Relaxed structures from a DFT study of NH2 adsorbed on Si(111), with one CH3 on each top Si atom

They can include metastable forms and reference structures, such as a clean host or a free molecule. Learned potentials proposed many of the starting structures, and made any amorphous part.

A slab (C9H38NSi54, net moment 1 μB), relaxed in r2SCAN+rVV10 with the first 27 atoms held:
102
Lattice="11.531 0 0 -5.7655 9.9862 0 0 0 28" pbc="T T F"
H 1.919 1.111 5
H 5.762 1.111 5
H 9.606 1.111 5
H -0.003 4.44 5
H 3.841 4.44 5
H 7.684 4.44 5
H -1.925 7.769 5
H 1.919 7.769 5
H 5.762 7.769 5
Si 1.922 1.11 6.495
Si 5.766 1.11 6.495
Si 9.609 1.11 6.495
Si 0 4.438 6.495
Si 3.844 4.438 6.495
Si 7.687 4.438 6.495
Si -1.922 7.767 6.495
Si 1.922 7.767 6.495
Si 5.766 7.767 6.495
Si 0 0 7.28
Si 3.844 0 7.28
Si 7.687 0 7.28
Si -1.922 3.329 7.28
Si 1.922 3.329 7.28
Si 5.766 3.329 7.28
Si -3.844 6.657 7.28
Si 0 6.657 7.28
Si 3.844 6.657 7.28
Si 0 0.003 9.647
Si -1.909 3.333 9.629
Si 1.911 3.335 9.63
Si 5.764 3.314 9.589
Si -3.839 6.673 9.63
Si 0 6.668 9.621
Si 3.837 6.676 9.629
Si -1.945 9.969 9.644
Si 1.943 9.97 9.646
Si 5.763 5.538 10.332
Si 3.846 2.222 10.364
Si 7.685 2.225 10.363
Si -1.916 5.557 10.405
Si 1.918 5.56 10.407
Si -0.001 8.882 10.418
Si 0.002 2.218 10.453
Si -3.874 8.87 10.495
Si 3.875 8.873 10.5
Si 5.759 5.449 12.63
Si 3.865 2.256 12.687
Si 7.664 2.257 12.685
Si -1.909 5.584 12.749
Si -0.002 2.227 12.821
Si 1.909 5.581 12.752
Si -0.001 8.892 12.766
Si -3.868 8.895 12.881
Si 3.866 8.889 12.889
Si 5.767 1.139 13.515
Si 3.826 4.462 13.509
Si 7.701 4.469 13.498
Si 1.994 1.174 13.563
Si 9.536 1.177 13.561
Si 0.001 4.464 13.56
Si -1.918 7.789 13.586
Si 1.913 7.789 13.589
Si 5.766 8.26 14.204
H 5.874 5.92 14.983
N 5.727 6.876 15.242
C 5.793 1.092 15.415
C 2.338 1.331 15.441
C 9.231 1.413 15.438
C 3.765 4.446 15.408
C 7.751 4.501 15.401
H -0.046 0.486 15.528
C 0.04 4.486 15.466
C -1.92 7.727 15.492
C 1.892 7.79 15.491
H 8.284 1.925 15.578
H 3.176 2.004 15.59
H 2.797 4.076 15.744
H 7.89 5.524 15.748
C 5.764 9.41 15.715
H 6.611 0.463 15.764
H 4.864 0.678 15.803
H 0.637 3.655 15.844
H 4.539 3.813 15.846
H 8.587 3.908 15.761
H 0.487 5.408 15.838
H 3.899 5.458 15.786
H 2.612 0.362 15.858
H 10.013 2.011 15.91
H 5.924 2.084 15.851
H 6.842 4.103 15.859
H -0.96 4.398 15.889
H -1.348 6.877 15.865
H 2.622 7.081 15.884
H 0.908 7.54 15.888
H -2.946 7.627 15.855
H -1.494 8.634 15.922
H 2.158 8.778 15.867
H 9.175 0.469 15.972
H 1.496 1.708 16.017
H 5.914 7.026 16.223
H 4.903 9.129 16.326
H -4.869 9.202 16.299

A slab (C9H38NSi54, net moment 1 μB), relaxed in r2SCAN+rVV10 with the first 27 atoms held:
102
Lattice="11.531 0 0 -5.7655 9.9862 0 0 0 28" pbc="T T F"
H 1.919 1.111 5
H 5.762 1.111 5
H 9.606 1.111 5
H -0.003 4.44 5
H 3.841 4.44 5
H 7.684 4.44 5
H -1.925 7.769 5
H 1.919 7.769 5
H 5.762 7.769 5
Si 1.922 1.11 6.495
Si 5.766 1.11 6.495
Si 9.609 1.11 6.495
Si 0 4.438 6.495
Si 3.844 4.438 6.495
Si 7.687 4.438 6.495
Si -1.922 7.767 6.495
Si 1.922 7.767 6.495
Si 5.766 7.767 6.495
Si 0 0 7.28
Si 3.844 0 7.28
Si 7.687 0 7.28
Si -1.922 3.329 7.28
Si 1.922 3.329 7.28
Si 5.766 3.329 7.28
Si -3.844 6.657 7.28
Si 0 6.657 7.28
Si 3.844 6.657 7.28
Si 0.013 0.002 9.63
Si 3.832 0.004 9.63
Si -1.922 3.335 9.629
Si 1.921 3.338 9.62
Si 5.761 3.345 9.631
Si -0.021 6.64 9.639
Si 3.863 6.645 9.643
Si -3.843 6.657 9.647
Si 1.917 9.979 9.595
Si 0.005 2.226 10.402
Si 3.839 2.23 10.404
Si 7.681 2.213 10.366
Si 1.921 5.553 10.409
Si 0.001 8.876 10.366
Si 3.838 8.886 10.364
Si -1.947 5.535 10.48
Si 5.792 5.545 10.492
Si -3.841 8.871 10.455
Si 0.013 2.246 12.745
Si 3.824 2.248 12.747
Si 7.675 2.163 12.68
Si 0.016 8.909 12.691
Si 3.806 8.933 12.686
Si 1.922 5.566 12.755
Si -3.85 8.873 12.824
Si -1.942 5.539 12.858
Si 5.766 5.571 12.877
Si 5.74 1.13 13.51
Si 9.615 1.155 13.511
Si 1.921 7.795 13.514
Si 1.921 1.127 13.559
Si 0.013 4.453 13.572
Si 3.825 4.456 13.585
Si -1.849 7.804 13.56
Si 5.668 7.846 13.566
Si 7.67 4.986 14.186
H 7.657 2.584 15.199
H -3.866 7.18 15.231
C 5.622 1.046 15.405
C 9.708 1.159 15.409
N 7.603 6.199 15.442
C 1.962 7.732 15.414
C 1.959 1.175 15.466
C 7.625 3.619 15.497
C 0.022 4.404 15.479
C 3.781 4.463 15.49
C -1.529 7.907 15.451
C 5.403 8.067 15.451
H -0.648 8.513 15.64
H 4.439 8.532 15.634
H 10.542 0.543 15.735
H 4.691 0.553 15.677
H 2.789 7.106 15.748
H 6.447 0.486 15.85
H 2.414 2.1 15.822
H 9.877 2.17 15.773
H 1.041 7.305 15.807
H 2.546 0.345 15.862
H 8.802 0.775 15.881
H 0.957 1.106 15.889
H 5.613 2.036 15.851
H 0.597 3.557 15.854
H 4.33 3.616 15.902
H -0.997 4.311 15.858
H 2.759 4.418 15.866
H 0.452 5.315 15.897
H 4.243 5.374 15.875
H -1.346 6.91 15.851
H 2.088 8.722 15.857
H 6.172 8.709 15.888
H 5.449 7.115 15.971
H -2.354 8.344 16.016
H 6.705 3.804 16.056
H 8.454 3.799 16.187
H -3.419 6.009 16.292

A slab (C9H38NSi54, net moment 1 μB), relaxed in r2SCAN+rVV10 with the first 27 atoms held:
102
Lattice="11.531 0 0 -5.7655 9.9862 0 0 0 28" pbc="T T F"
H 1.919 1.111 5
H 5.762 1.111 5
H 9.606 1.111 5
H -0.003 4.44 5
H 3.841 4.44 5
H 7.684 4.44 5
H -1.925 7.769 5
H 1.919 7.769 5
H 5.762 7.769 5
Si 1.922 1.11 6.495
Si 5.766 1.11 6.495
Si 9.609 1.11 6.495
Si 0 4.438 6.495
Si 3.844 4.438 6.495
Si 7.687 4.438 6.495
Si -1.922 7.767 6.495
Si 1.922 7.767 6.495
Si 5.766 7.767 6.495
Si 0 0 7.28
Si 3.844 0 7.28
Si 7.687 0 7.28
Si -1.922 3.329 7.28
Si 1.922 3.329 7.28
Si 5.766 3.329 7.28
Si -3.844 6.657 7.28
Si 0 6.657 7.28
Si 3.844 6.657 7.28
Si 0 0 9.629
Si 3.843 0 9.629
Si 7.686 0 9.629
Si -1.922 3.329 9.629
Si 1.922 3.329 9.629
Si 5.764 3.329 9.628
Si -3.844 6.658 9.629
Si -0.001 6.658 9.629
Si 3.843 6.657 9.628
Si 0.001 2.219 10.414
Si 3.844 2.219 10.415
Si 7.687 2.22 10.412
Si -1.922 5.548 10.415
Si 1.922 5.548 10.415
Si 5.765 5.548 10.414
Si -3.844 8.877 10.416
Si 0 8.877 10.415
Si 3.844 8.877 10.413
Si 0.003 2.219 12.764
Si 3.84 2.217 12.765
Si 7.683 2.22 12.761
Si -1.922 5.548 12.765
Si 1.921 5.547 12.765
Si 5.764 5.549 12.763
Si -3.844 8.877 12.766
Si -0.001 8.876 12.765
Si 3.844 8.875 12.762
Si 9.608 1.111 13.543
Si 1.921 1.108 13.563
Si 5.764 1.109 13.554
Si 0 4.437 13.555
Si 3.844 4.436 13.555
Si 7.686 4.439 13.553
Si -1.922 7.766 13.557
Si 1.922 7.767 13.554
Si 5.767 7.767 13.556
C 9.613 1.117 15.45
C 1.936 1.108 15.466
C 5.773 1.112 15.46
C 0 4.436 15.462
C 3.845 4.437 15.461
C 7.686 4.441 15.46
C -1.919 7.767 15.463
C 1.927 7.769 15.462
C 5.756 7.764 15.461
H 2.562 0.301 15.85
H 6.381 0.292 15.848
H 10.261 0.324 15.832
H 8.609 0.962 15.848
H 6.183 2.047 15.847
H 9.99 2.066 15.835
H 6.673 4.325 15.85
H 8.091 5.377 15.848
H 4.739 7.632 15.835
H 2.345 8.701 15.847
H 0.937 0.968 15.882
H 4.763 0.998 15.857
H 2.331 2.049 15.851
H 0.596 3.609 15.852
H 4.449 3.615 15.851
H 8.293 3.623 15.851
H -1.014 4.334 15.852
H 2.832 4.323 15.852
H 0.417 5.366 15.852
H 4.255 5.37 15.851
H -1.319 6.943 15.852
H 2.527 6.944 15.851
H 6.366 6.949 15.854
H -2.932 7.662 15.857
H 0.915 7.665 15.856
H -1.505 8.698 15.852
H 6.143 8.699 15.868
N 10.932 0.005 18.134
H 4.56 9.163 18.162
H 10.297 0.762 18.412

A slab (C9H38NSi54, net moment 1 μB), relaxed in r2SCAN+rVV10 with the first 27 atoms held:
102
Lattice="11.531 0 0 -5.7655 9.9862 0 0 0 28" pbc="T T F"
H 1.919 1.111 5
H 5.762 1.111 5
H 9.606 1.111 5
H -0.003 4.44 5
H 3.841 4.44 5
H 7.684 4.44 5
H -1.925 7.769 5
H 1.919 7.769 5
H 5.762 7.769 5
Si 1.922 1.11 6.495
Si 5.766 1.11 6.495
Si 9.609 1.11 6.495
Si 0 4.438 6.495
Si 3.844 4.438 6.495
Si 7.687 4.438 6.495
Si -1.922 7.767 6.495
Si 1.922 7.767 6.495
Si 5.766 7.767 6.495
Si 0 0 7.28
Si 3.844 0 7.28
Si 7.687 0 7.28
Si -1.922 3.329 7.28
Si 1.922 3.329 7.28
Si 5.766 3.329 7.28
Si -3.844 6.657 7.28
Si 0 6.657 7.28
Si 3.844 6.657 7.28
Si 0.016 0.003 9.63
Si 3.835 0.004 9.63
Si -1.921 3.338 9.631
Si 1.921 3.338 9.62
Si 5.762 3.342 9.63
Si -0.022 6.642 9.64
Si 3.862 6.645 9.642
Si 7.685 6.657 9.647
Si 1.926 9.979 9.595
Si 0.005 2.227 10.404
Si 3.839 2.229 10.401
Si 7.685 2.213 10.366
Si 1.92 5.554 10.409
Si 0.008 8.88 10.361
Si 3.846 8.884 10.369
Si -1.95 5.539 10.485
Si 5.788 5.541 10.488
Si -3.838 8.871 10.455
Si 0.015 2.249 12.748
Si 3.824 2.246 12.744
Si 7.683 2.163 12.679
Si 0.038 8.92 12.683
Si 3.83 8.922 12.694
Si 1.922 5.567 12.754
Si -3.833 8.872 12.825
Si 5.783 5.546 12.87
Si -1.926 5.562 12.866
Si 5.745 1.138 13.507
Si 9.621 1.148 13.513
Si 1.935 7.797 13.513
Si 1.922 1.126 13.559
Si 0.015 4.454 13.582
Si 3.826 4.456 13.574
Si -1.82 7.827 13.566
Si 5.697 7.82 13.561
Si 7.7 4.985 14.187
H 7.625 2.584 15.199
H -3.811 7.176 15.252
C 5.614 1.069 15.401
C 9.708 1.147 15.411
N 7.798 6.193 15.443
C 1.974 7.742 15.413
C -1.48 7.955 15.448
C 1.956 1.168 15.465
C 7.615 3.62 15.497
C 0.013 4.412 15.488
C 3.76 4.463 15.479
C 5.447 8.013 15.455
H -0.583 8.542 15.615
H 10.538 0.525 15.739
H 4.691 0.561 15.671
H 2.816 7.137 15.75
H 4.502 8.512 15.651
H 2.396 2.098 15.827
H 5.578 2.065 15.831
H 9.882 2.156 15.781
H 2.737 4.345 15.839
H 1.065 7.295 15.808
H 2.554 0.346 15.859
H 6.445 0.533 15.864
H 8.799 0.767 15.878
H 0.954 1.083 15.886
H 0.54 3.537 15.871
H 4.361 3.66 15.905
H -1.012 4.382 15.86
H 0.487 5.301 15.904
H 4.14 5.408 15.87
H -1.342 6.96 15.866
H 6.238 8.611 15.914
H 2.078 8.736 15.85
H 5.429 7.048 15.956
H -2.292 8.421 16.007
H 6.69 3.808 16.052
H 8.442 3.794 16.188
H 7.352 5.985 16.324

A slab (C9H38NSi54, net moment 1 μB), relaxed in r2SCAN+rVV10 with the first 27 atoms held:
102
Lattice="11.531 0 0 -5.7655 9.9862 0 0 0 28" pbc="T T F"
H 1.919 1.111 5
H 5.762 1.111 5
H 9.606 1.111 5
H -0.003 4.44 5
H 3.841 4.44 5
H 7.684 4.44 5
H -1.925 7.769 5
H 1.919 7.769 5
H 5.762 7.769 5
Si 1.922 1.11 6.495
Si 5.766 1.11 6.495
Si 9.609 1.11 6.495
Si 0 4.438 6.495
Si 3.844 4.438 6.495
Si 7.687 4.438 6.495
Si -1.922 7.767 6.495
Si 1.922 7.767 6.495
Si 5.766 7.767 6.495
Si 0 0 7.28
Si 3.844 0 7.28
Si 7.687 0 7.28
Si -1.922 3.329 7.28
Si 1.922 3.329 7.28
Si 5.766 3.329 7.28
Si -3.844 6.657 7.28
Si 0 6.657 7.28
Si 3.844 6.657 7.28
Si 0.002 0.013 9.629
Si 7.682 0.005 9.624
Si -1.919 3.33 9.625
Si 1.918 3.327 9.626
Si 5.761 3.36 9.63
Si -3.836 6.668 9.635
Si 0.002 6.656 9.625
Si 3.832 6.678 9.634
Si -1.915 9.981 9.622
Si 0.002 2.223 10.415
Si 3.855 2.217 10.364
Si 7.681 2.228 10.366
Si -1.913 5.545 10.397
Si 1.925 5.544 10.399
Si 5.763 5.597 10.423
Si -3.841 8.886 10.404
Si 0.008 8.867 10.407
Si 3.85 8.895 10.405
Si 3.86 2.131 12.691
Si 7.679 2.159 12.692
Si 5.766 5.243 12.744
Si -1.913 5.528 12.74
Si 1.936 5.523 12.742
Si 0.002 2.209 12.766
Si 0.018 8.832 12.757
Si -3.772 8.907 12.751
Si 3.801 8.932 12.752
Si 1.951 1.125 13.536
Si 5.781 1.063 13.526
Si 9.58 1.147 13.536
Si 3.784 4.29 13.504
Si 7.762 4.322 13.5
Si 0.013 4.431 13.537
Si -1.9 7.732 13.555
Si 1.949 7.733 13.551
Si 5.782 8.382 13.814
N 5.721 6.576 14.09
H 4.856 6.414 14.608
H 6.47 6.34 14.743
C 5.787 1.069 15.432
C 2.097 1.2 15.442
C 9.41 1.26 15.441
C 3.795 4.31 15.422
C 0.021 4.438 15.445
C 7.702 4.434 15.413
C -1.889 7.72 15.462
C 1.957 7.741 15.458
H 8.437 1.679 15.691
H 2.828 1.954 15.727
C 5.765 8.766 15.674
H 6.486 0.324 15.815
H 4.798 0.835 15.825
H 6.086 2.041 15.828
H 4.453 3.535 15.818
H 0.637 3.626 15.834
H 2.788 4.121 15.795
H 6.713 4.189 15.807
H -0.987 4.314 15.844
H 0.425 5.375 15.833
H 7.976 5.434 15.763
H -1.258 6.914 15.839
H 2.271 8.714 15.84
H 2.423 0.245 15.854
H 9.479 0.291 15.927
H 1.151 1.464 15.916
H 10.177 1.907 15.871
H 8.416 3.748 15.868
H 4.108 5.258 15.871
H 2.632 6.984 15.864
H 0.959 7.539 15.852
H -2.891 7.569 15.868
H -1.509 8.663 15.859
H 5.766 9.816 15.931
H 4.873 8.313 16.118
H 6.638 8.31 16.15

A slab (C9H38NSi54, net moment 1 μB), relaxed in r2SCAN+rVV10 with the first 27 atoms held:
102
Lattice="11.531 0 0 -5.7655 9.9862 0 0 0 28" pbc="T T F"
H 1.919 1.111 5
H 5.762 1.111 5
H 9.606 1.111 5
H -0.003 4.44 5
H 3.841 4.44 5
H 7.684 4.44 5
H -1.925 7.769 5
H 1.919 7.769 5
H 5.762 7.769 5
Si 1.922 1.11 6.495
Si 5.766 1.11 6.495
Si 9.609 1.11 6.495
Si 0 4.438 6.495
Si 3.844 4.438 6.495
Si 7.687 4.438 6.495
Si -1.922 7.767 6.495
Si 1.922 7.767 6.495
Si 5.766 7.767 6.495
Si 0 0 7.28
Si 3.844 0 7.28
Si 7.687 0 7.28
Si -1.922 3.329 7.28
Si 1.922 3.329 7.28
Si 5.766 3.329 7.28
Si -3.844 6.657 7.28
Si 0 6.657 7.28
Si 3.844 6.657 7.28
Si 0 0.001 9.628
Si 3.843 0.001 9.628
Si 7.687 0.001 9.629
Si -1.922 3.329 9.629
Si 1.921 3.329 9.629
Si 5.765 3.329 9.629
Si -3.844 6.657 9.629
Si -0.001 6.657 9.629
Si 3.843 6.657 9.629
Si 0 2.22 10.415
Si 3.844 2.219 10.415
Si 7.687 2.219 10.415
Si -1.922 5.548 10.416
Si 1.921 5.547 10.414
Si 5.766 5.548 10.415
Si -3.844 8.877 10.413
Si 0 8.877 10.412
Si 3.844 8.877 10.412
Si 0 2.222 12.765
Si 3.843 2.219 12.765
Si 7.687 2.219 12.765
Si -1.921 5.546 12.766
Si 1.92 5.545 12.764
Si 5.766 5.546 12.765
Si -3.843 8.877 12.763
Si -0.001 8.876 12.762
Si 3.847 8.878 12.761
Si 1.925 7.766 13.544
Si 1.921 1.109 13.555
Si 5.765 1.108 13.554
Si 9.61 1.11 13.554
Si 0 4.439 13.564
Si 3.844 4.438 13.556
Si 7.688 4.438 13.557
Si -1.922 7.765 13.553
Si 5.767 7.766 13.553
C 1.926 7.763 15.45
C 1.921 1.111 15.461
C 5.765 1.106 15.462
C 9.608 1.104 15.461
C -0.007 4.43 15.466
C 3.844 4.442 15.463
C 7.688 4.438 15.463
C -1.919 7.778 15.459
C 5.77 7.769 15.46
H 6.364 0.28 15.849
H 10.211 0.281 15.849
H 8.594 0.99 15.848
H 2.329 2.046 15.85
H 4.262 5.373 15.85
H 2.556 6.961 15.839
H 0.915 7.603 15.832
H -1.524 8.725 15.831
H 2.297 8.711 15.844
H 6.177 8.705 15.847
H 2.525 0.291 15.852
H 0.909 1 15.852
H 4.75 1 15.85
H 6.18 2.036 15.854
H 10.017 2.036 15.855
H 0.611 3.617 15.854
H 4.441 3.617 15.855
H 8.288 3.614 15.853
H -1.018 4.291 15.851
H 2.83 4.34 15.854
H 6.674 4.33 15.853
H 0.373 5.364 15.883
H 8.103 5.368 15.854
H -1.302 6.974 15.863
H 6.378 6.951 15.85
H -2.93 7.658 15.853
H 4.758 7.654 15.852
N 0.267 7.183 18.135
H -0.282 8.051 18.117
H 1.205 7.511 18.393
